Relaxed structures: Pm-3m NbRh3(111) on C2/m NbSb2(10-1)

4 cells of NbRh3(111) on 3 of NbSb2(10-1), with [1-21] along [101]; the film is strained by +0.5% and −0.1% in the plane and +0.0% along its normal. The learned potential PET-MAD placed the film on the substrate, for up to three pairs of terminations. DFT then relaxed up to 6 Å on each side of the interface, with the rest of the substrate held and the rest of the film rigid, and the same atoms of each slab alone.

The interface (42 Nb, 72 Rh and 36 Sb atoms), relaxed in r2SCAN+rVV10:
150
Lattice="0 9.4491 0 -10.9735 0 0 0 0 38.4" pbc="T T F"
Sb -9.142 2.594 7.282
Sb -5.484 2.594 7.282
Sb -1.826 2.594 7.282
Sb -9.139 6.398 7.772
Sb -5.481 6.398 7.772
Sb -1.823 6.398 7.772
Nb -7.318 4.447 8.705
Nb -3.66 4.447 8.705
Nb -0.002 4.447 8.705
Nb -7.315 1.426 9.239
Nb -3.657 1.426 9.239
Nb 0.001 1.426 9.239
Sb -9.14 8.643 9.564
Sb -5.482 8.643 9.564
Sb -1.824 8.643 9.564
Sb -9.144 3.189 10.549
Sb -5.486 3.189 10.549
Sb -1.828 3.189 10.549
Sb -7.316 5.905 11.162
Sb -3.658 5.905 11.162
Sb -0.001 5.905 11.162
Sb -7.315 0.344 11.873
Sb -3.657 0.344 11.873
Sb 0.001 0.344 11.873
Nb -9.145 7.701 12.455
Nb -5.487 7.701 12.455
Nb -1.829 7.701 12.455
Nb -9.147 4.657 13.122
Nb -5.487 4.656 13.104
Nb -1.826 4.657 13.122
Sb 0 2.539 13.631
Sb -7.315 2.559 13.611
Sb -3.659 2.559 13.612
Sb -7.305 6.5 14.429
Sb -3.668 6.499 14.428
Sb 0 6.487 14.424
Sb -9.149 9.087 15.037
Sb -5.486 9.139 15.015
Sb -1.824 9.085 15.037
Sb -9.176 3.694 15.893
Sb -5.486 3.708 15.886
Sb -1.797 3.694 15.893
Nb -7.354 1.563 16.223
Nb -3.617 1.562 16.225
Nb -0.001 1.507 16.254
Nb -10.97 7.872 17.077
Nb -7.228 7.984 17.06
Nb -3.747 7.981 17.059
Sb -9.035 5.899 17.708
Sb -1.932 5.899 17.702
Sb -5.488 5.822 17.885
Sb -5.487 0.727 18.018
Sb -1.848 0.448 18.065
Sb -9.124 0.46 18.065
Rh -6.898 1.738 20.037
Rh -4.098 1.74 20.042
Rh -5.497 4.076 20.039
Rh -6.937 6.428 19.983
Rh -4.06 6.429 19.993
Rh -0.012 4.081 20.148
Rh -9.646 6.466 20.122
Rh -1.353 6.464 20.124
Rh -9.64 1.741 20.194
Rh -1.357 1.741 20.194
Nb -8.24 4.023 20.189
Nb -2.756 4.024 20.19
Rh -8.226 8.745 20.163
Rh -2.771 8.747 20.164
Nb -0.011 8.783 20.247
Nb -5.499 8.637 20.27
Nb -8.229 0.916 22.241
Nb -2.767 0.917 22.242
Nb -5.498 5.621 22.172
Nb -0.012 5.629 22.241
Rh -5.498 0.902 22.283
Rh -9.611 3.297 22.343
Rh -6.862 3.272 22.288
Rh -4.134 3.273 22.29
Rh -1.386 3.297 22.344
Rh -8.238 5.624 22.292
Rh -2.758 5.624 22.295
Rh -9.618 7.997 22.349
Rh -6.885 7.973 22.346
Rh -4.111 7.974 22.348
Rh -1.378 7.998 22.349
Rh -0.012 0.916 22.37
Rh -6.87 0.123 24.537
Rh -4.127 0.123 24.537
Rh -8.24 2.494 24.538
Rh -2.757 2.495 24.538
Rh -6.863 4.849 24.525
Rh -4.134 4.85 24.525
Rh -9.608 4.86 24.548
Rh -1.388 4.86 24.549
Rh -5.498 7.204 24.548
Rh -9.61 0.127 24.556
Rh -1.386 0.128 24.556
Nb -5.499 2.481 24.578
Nb -0.012 2.488 24.596
Nb -8.244 7.204 24.596
Nb -2.753 7.204 24.596
Rh -0.011 7.213 24.559
Rh -9.613 1.703 26.753
Rh -6.869 1.703 26.753
Rh -4.126 1.703 26.753
Rh -1.383 1.703 26.753
Nb -8.241 4.065 26.753
Rh -5.498 4.065 26.753
Nb -2.754 4.065 26.753
Rh -0.011 4.065 26.753
Rh -9.613 6.428 26.753
Rh -6.869 6.428 26.753
Rh -4.126 6.428 26.753
Rh -1.383 6.428 26.753
Rh -8.241 8.79 26.753
Nb -5.498 8.79 26.753
Rh -2.754 8.79 26.753
Nb -0.011 8.79 26.753
Rh -5.499 0.916 28.97
Rh -0.012 0.916 28.97
Rh -9.613 3.284 28.97
Rh -6.873 3.284 28.97
Rh -4.126 3.284 28.97
Rh -1.387 3.284 28.97
Rh -8.242 5.641 28.97
Rh -2.755 5.641 28.97
Rh -9.617 8.008 28.97
Rh -6.869 8.009 28.97
Rh -4.13 8.008 28.97
Rh -1.382 8.009 28.97
Nb -8.247 0.919 29.073
Nb -2.76 0.919 29.073
Nb -5.503 5.644 29.073
Nb -0.017 5.644 29.073
Nb -5.497 2.495 31.073
Nb -0.01 2.495 31.073
Nb -8.24 7.219 31.073
Nb -2.753 7.219 31.073
Rh -9.596 0.15 31.173
Rh -6.892 0.145 31.173
Rh -4.109 0.15 31.173
Rh -1.405 0.145 31.173
Rh -8.239 2.479 31.17
Rh -2.752 2.479 31.17
Rh -9.636 4.87 31.173
Rh -6.853 4.874 31.173
Rh -4.149 4.87 31.173
Rh -1.366 4.874 31.173
Rh -5.496 7.204 31.17
Rh -0.009 7.204 31.17

The strained slab of Pm-3m NbRh3(111) alone (24 Nb and 72 Rh atoms), relaxed in r2SCAN+rVV10:
96
Lattice="0 9.4491 0 -10.9735 0 0 0 0 25.6" pbc="T T F"
Rh -9.601 1.708 7.283
Rh -6.879 1.709 7.284
Rh -4.114 1.709 7.283
Rh -1.392 1.709 7.283
Rh -5.497 4.086 7.282
Rh -0.011 4.086 7.282
Rh -9.622 6.433 7.283
Rh -6.857 6.433 7.283
Rh -4.135 6.434 7.284
Rh -1.37 6.433 7.283
Rh -8.24 8.81 7.282
Rh -2.754 8.81 7.282
Nb -8.241 4.08 7.388
Nb -2.754 4.08 7.388
Nb -5.497 8.805 7.388
Nb -0.011 8.804 7.388
Nb -8.24 0.928 9.355
Nb -2.753 0.928 9.355
Nb -5.497 5.653 9.355
Nb -0.01 5.653 9.355
Rh -5.496 0.924 9.479
Rh -0.009 0.924 9.479
Rh -9.606 3.293 9.48
Rh -6.874 3.294 9.481
Rh -4.12 3.294 9.481
Rh -1.387 3.294 9.481
Rh -8.239 5.649 9.479
Rh -2.753 5.649 9.48
Rh -9.617 8.019 9.481
Rh -6.863 8.018 9.48
Rh -4.13 8.018 9.481
Rh -1.376 8.018 9.481
Rh -9.607 0.144 11.688
Rh -6.872 0.145 11.688
Rh -4.12 0.144 11.688
Rh -1.385 0.145 11.688
Rh -8.24 2.5 11.689
Nb -5.497 2.507 11.729
Rh -2.753 2.5 11.689
Nb -0.01 2.507 11.729
Rh -9.615 4.869 11.688
Rh -6.864 4.869 11.688
Rh -4.128 4.869 11.688
Rh -1.377 4.869 11.688
Nb -8.24 7.232 11.729
Rh -5.496 7.224 11.689
Nb -2.753 7.232 11.729
Rh -0.01 7.224 11.689
Rh -9.611 1.72 13.9
Rh -6.868 1.72 13.9
Rh -4.124 1.72 13.9
Rh -1.381 1.72 13.9
Nb -8.239 4.082 13.9
Rh -5.496 4.082 13.9
Nb -2.752 4.082 13.9
Rh -0.009 4.082 13.9
Rh -9.611 6.444 13.9
Rh -6.868 6.444 13.9
Rh -4.124 6.444 13.9
Rh -1.381 6.444 13.9
Rh -8.239 8.806 13.9
Nb -5.496 8.806 13.9
Rh -2.752 8.806 13.9
Nb -0.009 8.806 13.9
Rh -5.497 0.932 16.117
Rh -0.01 0.932 16.117
Rh -9.611 3.3 16.117
Rh -6.872 3.3 16.117
Rh -4.124 3.3 16.117
Rh -1.385 3.3 16.117
Rh -8.24 5.657 16.117
Rh -2.754 5.657 16.117
Rh -9.615 8.024 16.117
Rh -6.867 8.025 16.117
Rh -4.128 8.024 16.117
Rh -1.381 8.025 16.117
Nb -8.245 0.936 16.22
Nb -2.758 0.936 16.22
Nb -5.502 5.66 16.22
Nb -0.015 5.66 16.22
Nb -5.495 2.511 18.22
Nb -0.008 2.511 18.22
Nb -8.238 7.236 18.22
Nb -2.752 7.236 18.22
Rh -9.594 0.166 18.32
Rh -6.891 0.162 18.32
Rh -4.108 0.166 18.32
Rh -1.404 0.162 18.32
Rh -8.237 2.495 18.317
Rh -2.751 2.495 18.317
Rh -9.634 4.886 18.32
Rh -6.851 4.891 18.32
Rh -4.147 4.886 18.32
Rh -1.364 4.891 18.32
Rh -5.494 7.22 18.317
Rh -0.007 7.22 18.317
